Relaxed structures: amorphous Hf67Si23La10 oxynitride with 19% N

A learned potential made each cell by melting and quenching, and DFT then relaxed it at 0 K.

A cell of the glass, with its volume free (Hf24La4N12O52Si8), relaxed in r2SCAN+rVV10:
100
Lattice="10.9245 0 0 0 10.9245 0 0 0 10.9245" pbc="T T T"
O 2.827 0.947 0.002
O 10.476 0.847 0.213
Hf 7.568 4.58 0.618
O 8.685 6.323 0.811
O 3.256 6.854 0.772
O 8.109 9.74 0.775
O 6.474 2.916 1.041
O 10.914 7.575 0.968
O 6.071 8.069 1.034
O 5.049 0.045 1.255
Hf 10.487 5.545 1.507
O 5.992 5.543 1.575
O 9.133 3.882 1.808
La 10.713 10.111 1.84
O 7.495 0.951 2.13
O 1.925 9.146 2.237
Hf 6.559 10.011 2.228
Si 6.468 2.205 2.498
Hf 2.699 7.347 2.566
La 3.247 10.892 2.831
N 1.163 5.951 2.927
Hf 5.999 7.161 2.924
O 7.637 8.405 3.144
O 0.886 0.706 3.247
N 5.082 1.713 3.315
O 9.638 5.672 3.438
N 4.965 9.029 3.361
O 7.205 3.166 3.613
O 4.236 6.401 3.577
O 3.369 4.04 3.667
O 10.3 9.095 3.921
Hf 9.166 3.683 3.992
Hf 10.814 7.152 4.242
Si 4.105 2.703 4.26
O 6.952 10.656 4.329
N 0.294 3.116 4.486
Hf 1.643 4.647 4.517
Si 1.099 1.609 4.575
O 1.989 7.764 4.597
N 2.809 1.729 4.838
O 6.636 6.256 4.794
Hf 8.438 9.342 4.816
O 8.742 1.93 5.145
O 8.996 7.372 5.228
Hf 4.746 5.327 5.328
Hf 5.399 9.637 5.37
Hf 6.641 2.018 5.514
N 5.086 3.339 5.497
O 3.212 9.867 5.513
O 8.532 4.687 5.69
O 0.398 5.873 5.701
Si 7.994 6.221 5.785
Si 2.931 8.243 5.822
O 4.452 7.567 5.924
O 0.794 0.732 5.978
O 2.882 5.122 6.195
N 7.015 8.925 6.424
O 9.504 10.139 6.354
N 5.35 0.571 6.452
Hf 3.298 0.857 6.711
Hf 0.614 9.842 6.99
La 9.575 1.681 7.231
N 2.03 8.098 7.203
O 7.342 2.779 7.271
N 5.468 5.265 7.397
N 7.814 6.6 7.444
O 10.451 8.062 7.37
Hf 0.709 6.416 7.606
Hf 5.785 7.386 7.709
O 4.621 9.217 7.792
O 3.234 2.395 7.885
Hf 8.643 8.876 7.869
Hf 3.67 4.265 8.107
Hf 7.368 4.665 8.181
O 2.264 10.622 8.155
Hf 6.054 10.602 8.277
O 10.217 4.971 8.383
O 10.692 10.799 8.467
O 8.054 10.904 8.472
O 1.742 4.811 8.608
O 0.366 2.534 9.014
O 4.257 7.065 9.125
Hf 2.94 8.629 9.096
O 6.902 8.617 9.119
Si 0.376 4.146 9.313
O 1.188 7.257 9.496
N 5.561 0.897 9.724
O 8.042 3.591 9.838
O 9.563 8.303 9.784
Hf 1.041 0.724 9.867
O 4.259 4.359 9.988
O 6.772 5.939 9.957
O 3.971 9.671 10.341
Si 0.174 8.143 10.385
O 1.037 9.544 10.43
Si 4.345 0.288 10.71
La 7.958 1.255 10.688
Hf 4.784 6.014 10.829
O 0.288 4.536 10.872
Hf 7.741 7.926 10.87

A cell of the glass, with its volume free (Hf25La3N13O53Si9), relaxed in r2SCAN+rVV10:
103
Lattice="10.9554 0 0 0 10.9554 0 0 0 10.9554" pbc="T T T"
O 1.697 3.274 0.016
O 1.321 5.853 0.08
O 0.478 10.922 0.574
Si 2.819 6.007 0.699
O 3.082 9.474 0.742
Hf 6.443 0.762 0.795
Hf 10.5 6.928 0.847
N 8.748 8.222 0.809
O 6.399 9.625 0.778
N 9.942 2.573 0.979
O 6.083 7.347 1.024
Hf 9.593 10.201 0.984
Hf 5.665 5.388 1.114
N 3.752 4.691 1.166
Hf 3.306 2.651 1.315
O 7 3.778 1.507
O 9.701 5.082 1.553
Si 7.236 8.415 1.58
O 2.379 7.021 1.856
N 8.014 0.196 1.978
N 4.756 1.133 1.961
Si 10.013 3.648 2.308
Hf 3.113 10.514 2.487
O 10.834 7.627 2.666
N 2.039 1.27 2.831
O 10.389 10.401 3.019
O 0.375 3.382 3.217
Si 7.259 4.067 3.154
N 6.629 5.666 3.196
O 3.81 3.329 3.311
N 7.271 8.564 3.254
O 8.811 3.673 3.437
Si 2.635 7.079 3.431
O 4.255 7.044 3.683
N 2.384 8.776 3.84
O 4.515 10.403 3.937
Hf 8.209 10.467 3.877
Hf 0.295 1.139 3.987
Hf 4.999 1.53 4.046
Si 7.135 7.088 4.097
Hf 0.315 8.857 4.114
N 6.418 3.143 4.332
Hf 2.103 3.638 4.31
N 2.067 5.723 4.302
O 9.241 1.29 4.487
O 8.5 6.599 4.82
O 6.748 0.537 4.867
La 4.927 5.138 5.004
Hf 4.384 8.697 5.038
O 9.37 9.231 5.174
O 6.063 7.427 5.34
O 3.658 1.99 5.443
O 0.698 10.679 5.361
Hf 7.794 2.153 5.618
O 0.838 2.482 5.63
O 0.384 7.477 5.694
O 2.787 4.334 6.176
Hf 9.46 7.516 6.262
O 8.744 3.93 6.397
Hf 1.715 6.086 6.454
N 3.319 7.452 6.632
O 3.93 9.908 6.579
O 6.311 4.897 7.124
N 9.484 1.213 7.187
Hf 10.553 3.011 7.182
Hf 10.812 10.479 7.222
Hf 3.046 2.549 7.253
O 0.045 5.073 7.346
Si 7.907 4.935 7.426
O 6.776 2.06 7.466
Si 3.055 8.934 7.512
O 8.392 6.459 7.642
O 9.797 8.872 7.758
O 1.493 9.322 7.806
O 7.294 10.103 8.03
O 4.283 3.727 8.215
O 3.713 1.021 8.316
O 1.364 2.94 8.287
O 2.208 5.803 8.491
La 4.537 6.201 8.5
Hf 8.017 0.777 8.59
O 8.005 4.109 8.825
O 0.547 0.323 8.992
Hf 6.051 3.275 9.013
O 3.394 8.978 9.147
O 5.85 7.931 9.239
La 8.085 8.391 9.292
O 10.213 3.049 9.384
Hf 0.804 4.747 9.404
Si 4.008 1.003 9.87
O 9.944 5.581 10.102
Hf 1.585 9.792 10.087
O 7.285 2.035 10.233
O 6.08 4.953 10.176
O 8.869 10.732 10.169
O 5.137 10.854 10.228
O 4.669 2.388 10.488
Hf 0.474 1.772 10.564
O 0.263 8.462 10.65
O 2.614 0.866 10.698
Hf 8.862 3.91 10.737
O 3.884 6.835 10.733
Hf 4.802 8.741 10.707

A cell of the glass, with its volume free (Hf24La4N12O52Si8), relaxed in r2SCAN+rVV10:
100
Lattice="10.9455 0 0 0 10.9455 0 0 0 10.9455" pbc="T T T"
Hf 2.076 5.475 0
O 9.774 5.629 0.102
N 1.673 1.716 0.187
O 7.546 0.715 0.426
O 8.978 8.179 0.442
O 1.571 10.01 0.509
Hf 4.519 9.955 0.519
Si 0.668 0.407 0.639
Hf 7.946 4.62 0.582
O 4.425 0.942 0.939
O 3.076 4.171 1.121
Hf 9.237 1.719 1.338
O 3.213 6.684 1.341
Hf 7.688 9.604 1.291
Hf 10.588 7.066 1.354
Hf 3.069 2.259 1.608
O 7.383 2.93 1.73
O 0.084 0.806 2.147
O 9.855 3.499 2.128
O 3.677 9.147 2.102
O 5.907 10.247 2.079
Hf 6.178 1.408 2.197
O 0.555 5.427 2.187
O 7.458 5.681 2.275
La 4.929 5.152 2.351
Si 2.859 7.801 2.492
O 1.233 8.045 2.548
O 8.31 0.282 2.552
O 4.788 2.85 2.645
O 9.754 7.585 3.042
O 7.293 8.408 3.035
Si 10.664 4.41 3.195
O 2.207 1.754 3.303
Hf 8.088 6.707 3.887
N 3.601 7.417 3.961
Hf 0.501 0.65 4.145
O 10.017 10.034 4.078
N 6.394 0.814 4.224
La 5.384 9.172 4.211
O 0.641 3.607 4.268
O 9.63 5.214 4.256
Hf 0.214 8.368 4.351
O 3.414 4.872 4.491
Hf 8.384 0.138 4.614
O 1.524 9.917 4.72
N 9.661 1.618 4.886
Hf 2.584 2.895 5.008
O 6.368 6.277 4.952
Si 2.819 6.394 5.069
O 3.959 1.373 5.213
O 5.852 3.336 5.215
Si 5.558 1.722 5.346
N 1.156 6.714 5.283
N 9.366 7.592 5.687
O 7.415 9.58 5.833
N 1.326 1.583 5.938
Hf 5.256 5.006 6.053
Hf 10.461 5.914 6.242
Hf 10.599 2.719 6.254
N 3.612 6.286 6.636
Si 8.7 8.851 6.605
O 3.673 3.604 6.721
O 1.039 4.33 6.701
La 2.621 10.61 6.72
O 9.663 10.159 6.849
O 5.871 1.336 6.915
O 4.681 9.213 6.883
O 9.402 4.228 7.058
O 2.084 8.504 7.828
Hf 2.52 4.873 7.875
O 5.748 4.56 8.049
Hf 3.959 7.755 8.112
O 8.087 8.418 8.085
O 10.666 2.17 8.309
Hf 4.834 2.549 8.329
O 10.427 6.292 8.282
La 6.289 10.28 8.301
O 3.385 1.171 8.383
Hf 10.114 0.028 8.759
O 8.191 0.677 8.785
O 1.218 10.944 8.797
O 5.658 6.992 8.898
Hf 9.799 4.259 9.061
Hf 1.708 2.068 9.201
O 10.463 8.998 9.232
O 3.22 3.547 9.26
Si 6.315 5.564 9.294
O 2.966 6.252 9.346
N 7.994 5.561 9.396
Hf 9.159 7.346 9.458
O 0.905 4.3 9.567
N 5.981 1.777 9.654
Hf 1.494 8.972 9.692
O 3.692 9.143 9.778
Si 7.584 1.665 9.978
N 8.687 2.942 10.364
O 6.343 9.386 10.699
N 10.12 0.43 10.803
O 5.971 5.009 10.841
O 0.99 7.268 10.799

A cell of the glass, with its volume free (Hf24La4N12O52Si8), relaxed in r2SCAN+rVV10:
100
Lattice="11.0277 0 0 0 11.0277 0 0 0 11.0277" pbc="T T T"
Hf 1.309 7.892 0.111
Hf 8.413 1.341 0.21
O 2.948 5.154 0.243
Hf 9.864 4.821 0.335
Hf 1.014 1.629 0.4
O 3.356 1.404 0.503
N 3.254 8.501 0.495
O 5.805 2.904 0.719
O 8.329 3.423 0.743
O 5.444 10.004 0.686
N 0.364 6.232 1.02
O 0.369 3.465 1.069
O 0.679 9.403 1.221
O 7.563 8.219 1.459
Hf 1.762 4.788 1.803
O 4.854 6.893 1.877
O 3.129 3.345 2.034
O 3.242 10.57 2.113
O 7.813 1.139 2.153
O 9.158 5.621 2.211
Hf 4.386 8.929 2.225
O 1.122 0.987 2.28
Hf 6.691 2.814 2.555
Hf 3.467 1.482 2.762
O 6.261 4.824 2.888
Si 7.391 8.584 3.026
Hf 1.351 9.976 3.041
O 1.992 6.401 3.112
Hf 10.797 6.582 3.133
Si 5.503 6.217 3.24
O 6.024 9.506 3.232
La 9.829 1.425 3.53
O 8.595 9.479 3.58
N 5.262 1.934 3.748
O 0.26 8.394 3.703
O 8.275 3.311 3.798
O 0.403 4.63 3.772
N 6.849 7.155 3.858
Hf 8.142 5.333 3.973
N 3.05 8.78 4.004
Si 2.876 7.078 4.277
N 4.332 6.207 4.483
N 2.836 1.037 4.626
O 0.268 10.78 4.602
O 9.525 6.563 4.684
O 0.342 2.327 5.015
La 6.708 10.996 4.996
Si 0.754 3.878 5.195
O 2.401 3.926 5.423
O 8.789 0.804 5.486
La 9.782 9.093 5.615
Hf 4.304 2.118 5.678
O 6.982 5.29 5.676
Si 3.121 8.876 5.812
Hf 1.414 0.754 6
N 2.39 7.226 5.995
Hf 6.307 7.513 6.038
O 7.437 9.088 5.998
O 4.69 8.834 6.199
O 4.939 3.897 6.434
Hf 3.472 5.38 6.397
O 10.962 4.402 6.511
O 2.055 9.84 6.536
N 5.737 1.188 6.811
Si 6.202 4.814 7
O 5.184 6.097 7.35
O 10.419 7.627 7.311
N 3.184 1.411 7.508
O 7.592 6.969 7.492
La 8.994 1.797 7.584
N 0.59 1.887 7.724
O 2.168 5.237 7.884
O 9.764 10.645 7.95
Hf 1.222 7.158 7.996
O 7.158 4.123 8.058
Si 4.786 1.192 8.224
Hf 0.592 3.968 8.416
Si 1.952 1.52 8.654
Hf 9.078 6.806 8.66
O 10.999 5.912 9.099
O 4.893 2.507 9.248
O 4.741 10.886 9.183
O 2.634 7.218 9.446
O 7.675 2.083 9.542
O 0.517 8.667 9.467
O 2.034 2.863 9.737
O 10.161 3.555 9.661
Hf 10.035 10.052 9.742
O 1.866 0.306 9.793
O 5.736 7.774 9.896
O 8.835 8.334 9.869
Hf 7.001 3.915 10.107
O 8.35 5.525 10.158
O 5.253 4.959 10.259
O 8.028 10.611 10.36
Hf 4.224 6.761 10.594
Hf 6.991 8.961 10.787
Hf 3.69 10.533 10.803
Hf 4.009 3.351 10.879
N 10.311 0.765 10.952

A cell of the glass, with its volume free (Hf25La3N13O53Si9), relaxed in r2SCAN+rVV10:
103
Lattice="10.8761 0 0 0 10.8761 0 0 0 10.8761" pbc="T T T"
La 9.227 9.986 0.03
O 2.386 3.297 0.278
O 1.733 8.501 0.267
Hf 9.583 5.925 0.471
O 8.384 1.253 0.7
O 4.879 9.33 0.68
Hf 6.321 0.751 0.785
O 5.349 4.462 0.818
O 8.035 4.414 0.854
O 3.477 6.632 0.919
O 9.35 7.95 0.947
O 4.457 1.478 1.168
La 2.627 10.69 1.281
O 6.72 6.916 1.545
Si 2.2 7.498 1.483
Hf 3.826 3.362 1.627
O 7.322 9.825 1.748
Hf 4.853 7.717 1.977
Hf 9.09 2.556 2.116
O 10.76 3.569 2.21
O 0.991 6.695 2.237
Hf 6.633 5.056 2.487
O 9.156 5.964 2.516
N 3.002 8.508 2.607
Hf 8.21 7.847 2.727
O 6.63 0.989 2.849
O 2.799 4.596 3.03
O 5.281 3.542 3.13
O 1.029 10.338 3.114
O 2.497 2.157 3.231
N 7.928 3.66 3.417
Si 6.867 10.26 3.414
O 4.956 6.211 3.508
O 5.935 8.802 3.538
N 9.511 1.243 3.636
O 3.735 10.866 3.589
O 10.21 8.107 3.708
Hf 1.106 3.733 3.774
Si 0.46 6.926 3.759
O 8.305 9.608 3.946
Hf 10.28 10.189 4.198
N 7.446 6.557 4.253
Si 3.304 1.32 4.394
Hf 2.464 9.374 4.394
Hf 6.548 2.348 4.493
Hf 8.891 5.169 4.508
N 0.132 5.495 4.602
Hf 4.095 4.504 4.707
O 1.728 7.398 4.741
O 6.292 0.067 4.937
N 4.478 2.261 5.235
Hf 5.704 7.287 5.198
Si 9.416 1.772 5.266
O 6.079 4.338 5.326
O 10.839 2.638 5.446
O 2.312 0.807 5.623
N 2.218 4.041 5.621
O 0.708 9.561 5.747
N 4.014 9.159 5.779
O 9.582 0.272 6.028
N 8.03 2.422 5.965
N 3.936 6.115 6.133
Si 5.432 10.073 6.074
Hf 1.736 5.943 6.222
O 6.51 8.901 6.474
O 8.775 5.102 6.566
O 9.2 7.935 6.789
Hf 1.566 2.471 6.854
Si 4.591 1.937 6.968
O 6.405 6.48 7.004
Hf 6.908 4.4 7.105
N 4.868 0.276 7.262
Hf 10.107 9.595 7.27
O 5.934 2.654 7.483
Hf 2.995 10.041 7.566
O 3.369 2.656 7.71
O 0.469 6.36 7.82
O 2.953 8.017 8.013
O 0.666 3.693 8.142
Hf 4.44 6.486 8.116
Hf 7.714 7.75 8.062
O 1.736 0.791 8.216
La 7.632 1.182 8.25
Hf 9.736 4.978 8.359
O 10.029 0.652 8.663
O 8.117 3.619 8.663
N 0.664 9.385 8.743
O 8.446 9.539 8.652
O 5.659 4.971 8.78
O 2.781 5.679 8.972
O 5.592 8.055 9.133
Si 0.61 0.181 9.225
Hf 1.453 7.566 9.301
N 8.634 6.377 9.416
O 3.741 10.05 9.444
Hf 1.445 4.417 9.918
Si 5.158 9.424 9.938
O 6.416 10.473 9.948
O 6.393 2.188 10.226
Hf 6.734 4.086 10.229
O 10.278 4.261 10.239
O 0.724 6.201 10.643
O 0.661 0.342 10.819

A cell of the glass, with its volume free (Hf24La4N12O52Si8), relaxed in r2SCAN+rVV10:
100
Lattice="10.9028 0 0 0 10.9028 0 0 0 10.9028" pbc="T T T"
O 7.211 2.567 0.11
O 2.517 6.782 0.293
O 0.022 1.077 0.472
La 4.694 2.936 0.524
O 2.456 2.053 0.81
Hf 9.388 8.253 0.804
N 5.492 8.083 0.966
Hf 8.293 4.013 1.076
O 1.795 4.539 1.067
Hf 2.05 0.067 1.186
O 6.42 0.162 1.247
O 6.151 4.846 1.25
O 1.601 8.933 1.199
Hf 0.532 2.788 1.362
Hf 8.409 0.629 1.566
Hf 0.719 6.275 1.747
Hf 3.528 8.047 1.733
N 7.949 6.999 1.79
N 3.944 10.273 1.816
O 9.43 9.927 1.947
O 9.333 2.363 2.106
O 10.129 5.016 2.27
O 10.348 7.561 2.603
O 5.279 2.552 2.755
Hf 6.425 7.797 2.918
N 1.311 0.453 2.961
Hf 5.246 0.463 3.029
N 4.674 6.689 3.024
O 7.824 4.088 3.137
O 2.074 7.071 3.051
Hf 5.823 4.59 3.436
O 7.497 0.461 3.508
O 0.675 2.99 3.496
Hf 8.993 6.368 3.653
La 0.179 9.36 3.872
O 8.169 8.665 4.016
O 5.87 9.559 3.958
Hf 9.368 3.032 4.134
Si 0.975 1.508 4.19
O 6.985 6.26 4.267
O 3.918 4.455 4.386
Hf 3.32 6.321 4.506
Si 7.394 10.015 4.481
O 10.323 1.182 4.699
O 4.27 0.625 4.806
O 9.747 4.835 4.861
O 2.379 9.378 5.011
O 9.972 7.238 5.339
O 6.197 3.891 5.463
N 1.941 1.291 5.607
Si 3.025 10.789 5.594
N 8.383 2.373 5.75
O 1.721 6.636 5.843
O 4.299 7.338 5.933
O 10.347 9.841 5.969
O 7.637 10.463 5.985
La 4.117 2.999 6.261
Hf 0.184 5.373 6.257
Hf 9.252 0.672 6.538
Si 7.273 3.251 6.626
N 0.877 3.594 6.67
La 6.494 6.279 6.786
Hf 2.739 8.211 6.897
Si 1.303 2.047 7.077
Hf 9.95 8.267 7.091
N 3.417 10.207 7.151
O 7.821 4.539 7.421
O 4.34 4.967 7.443
O 6.259 2.35 7.624
O 7.903 7.987 7.586
O 0.197 1.028 7.72
O 10.193 6.226 7.835
O 0.921 8.466 7.997
O 2.645 1.982 8.073
O 9.163 9.875 8.289
O 8.76 1.48 8.372
O 3.034 7.039 8.586
Si 4.239 5.912 8.757
Si 7.739 9.11 8.791
Hf 3.288 0.242 8.901
N 5.712 6.569 9.121
N 6.469 10.158 9.087
Hf 7.027 1.28 9.313
O 1.252 4.941 9.421
Hf 10.33 0.318 9.582
Hf 10.169 5.332 9.648
O 1.545 10.704 9.809
O 4.837 1.087 9.96
O 3.785 4.837 10.039
Hf 1.443 8.46 10.024
O 3.528 9.355 10.083
O 7.95 8.211 10.196
O 10.513 9.326 10.318
O 8.28 5.358 10.439
O 8.51 0.296 10.53
Si 2.3 5.242 10.564
N 10.807 6.868 10.844
O 10.152 3.667 10.892
Hf 6.646 6.561 10.895
Hf 5.354 9.862 10.877
